Relaxed surfaces of N10C17Be49 (R3m)

Miller indices refer to the conventional cell with roughly a = 3.0 Å, c = 199.5 Å. A slab's termination, or an adsorbate's site, needn't be the most stable one. Unless it was free, the lattice is the bulk crystal's, which may come from another functional.

A (0001) slab (49 Be, 17 C and 10 N atoms), relaxed in r2SCAN with the first 65 atoms held:
76
Lattice="2.9919 0 0 -1.4959 2.591 0 0 0 78.6007" pbc="T T F"
Be 1.496 0.864 11.442
N 0 1.727 12.034
Be 0 0 12.943
N 0 0 14.529
Be 0 1.727 14.783
Be 0 0 16.18
N 0 1.727 16.773
Be 1.496 0.864 17.681
N 1.496 0.864 19.267
Be 0 1.727 19.521
Be 1.496 0.864 20.918
N 0 1.727 21.511
Be 0 0 22.419
N 0 0 24.005
Be 0 1.727 24.261
Be 0 0 25.654
N 0 1.727 26.249
Be 1.496 0.864 27.156
N 1.496 0.864 28.754
Be 0 0 29.023
Be 1.496 0.864 30.414
C 0 0 31.143
Be 0 1.727 31.706
Be 0 0 32.98
C 0 1.727 33.656
Be 1.496 0.864 34.247
Be 0 1.727 35.513
C 1.496 0.864 36.166
Be 0 0 36.765
Be 1.496 0.864 38.031
C 0 0 38.676
Be 0 1.727 39.278
Be 0 0 40.543
C 0 1.727 41.187
Be 1.496 0.864 41.789
Be 0 1.727 43.054
C 1.496 0.864 43.697
Be 0 0 44.3
Be 1.496 0.864 45.565
C 0 0 46.208
Be 0 1.727 46.811
Be 0 0 48.076
C 0 1.727 48.719
Be 1.496 0.864 49.322
Be 0 1.727 50.587
C 1.496 0.864 51.23
Be 0 0 51.833
Be 1.496 0.864 53.097
C 0 0 53.74
Be 0 1.727 54.343
Be 0 0 55.608
C 0 1.727 56.251
Be 1.496 0.864 56.854
Be 0 1.727 58.119
C 1.496 0.864 58.762
Be 0 0 59.365
Be 1.496 0.864 60.63
C 0 0 61.273
Be 0 1.727 61.875
Be 0 0 63.14
C 0 1.727 63.785
Be 1.496 0.864 64.385
Be 0 1.727 65.65
C 1.496 0.864 66.298
Be 0 0 66.893
Be 0 0 6.732
N 0 1.727 7.271
Be 1.496 0.864 8.202
N 1.496 0.864 9.79
Be 0 1.727 10.036
Be 1.496 0.864 68.172
C 0 0 68.798
Be 0 1.727 69.41
Be 0 0 70.708
C 0 1.727 71.338
Be 1.496 0.864 71.826

A (0001) slab (49 Be, 17 C and 10 N atoms), relaxed in r2SCAN with the first 64 atoms held:
76
Lattice="2.9919 0 0 -1.4959 2.591 0 0 0 78.613" pbc="T T F"
N 0 0 12.295
Be 1.496 0.864 12.552
Be 0 0 13.947
N 1.496 0.864 14.539
Be 0 1.727 15.447
N 0 1.727 17.034
Be 1.496 0.864 17.288
Be 0 1.727 18.685
N 1.496 0.864 19.278
Be 0 0 20.185
N 0 0 21.772
Be 1.496 0.864 22.026
Be 0 0 23.423
N 1.496 0.864 24.015
Be 0 1.727 24.923
N 0 1.727 26.51
Be 1.496 0.864 26.766
Be 0 1.727 28.159
N 1.496 0.864 28.753
Be 0 0 29.661
N 0 0 31.259
Be 0 1.727 31.528
Be 0 0 32.918
C 0 1.727 33.648
Be 1.496 0.864 34.211
Be 0 1.727 35.484
C 1.496 0.864 36.16
Be 0 0 36.752
Be 1.496 0.864 38.018
C 0 0 38.67
Be 0 1.727 39.27
Be 0 0 40.535
C 0 1.727 41.181
Be 1.496 0.864 41.782
Be 0 1.727 43.048
C 1.496 0.864 43.691
Be 0 0 44.294
Be 1.496 0.864 45.559
C 0 0 46.202
Be 0 1.727 46.805
Be 0 0 48.07
C 0 1.727 48.713
Be 1.496 0.864 49.316
Be 0 1.727 50.58
C 1.496 0.864 51.223
Be 0 0 51.826
Be 1.496 0.864 53.091
C 0 0 53.734
Be 0 1.727 54.337
Be 0 0 55.602
C 0 1.727 56.245
Be 1.496 0.864 56.848
Be 0 1.727 58.113
C 1.496 0.864 58.756
Be 0 0 59.359
Be 1.496 0.864 60.624
C 0 0 61.267
Be 0 1.727 61.869
Be 0 0 63.134
C 0 1.727 63.778
Be 1.496 0.864 64.38
Be 0 1.727 65.645
C 1.496 0.864 66.289
Be 0 0 66.89
Be 0 0 6.761
C 0 1.727 7.361
Be 1.496 0.864 7.885
Be 0 1.727 9.209
N 1.496 0.864 9.795
Be 0 0 10.708
Be 1.496 0.864 68.166
C 0 0 68.792
Be 0 1.727 69.404
Be 0 0 70.702
C 0 1.727 71.332
Be 1.496 0.864 71.82
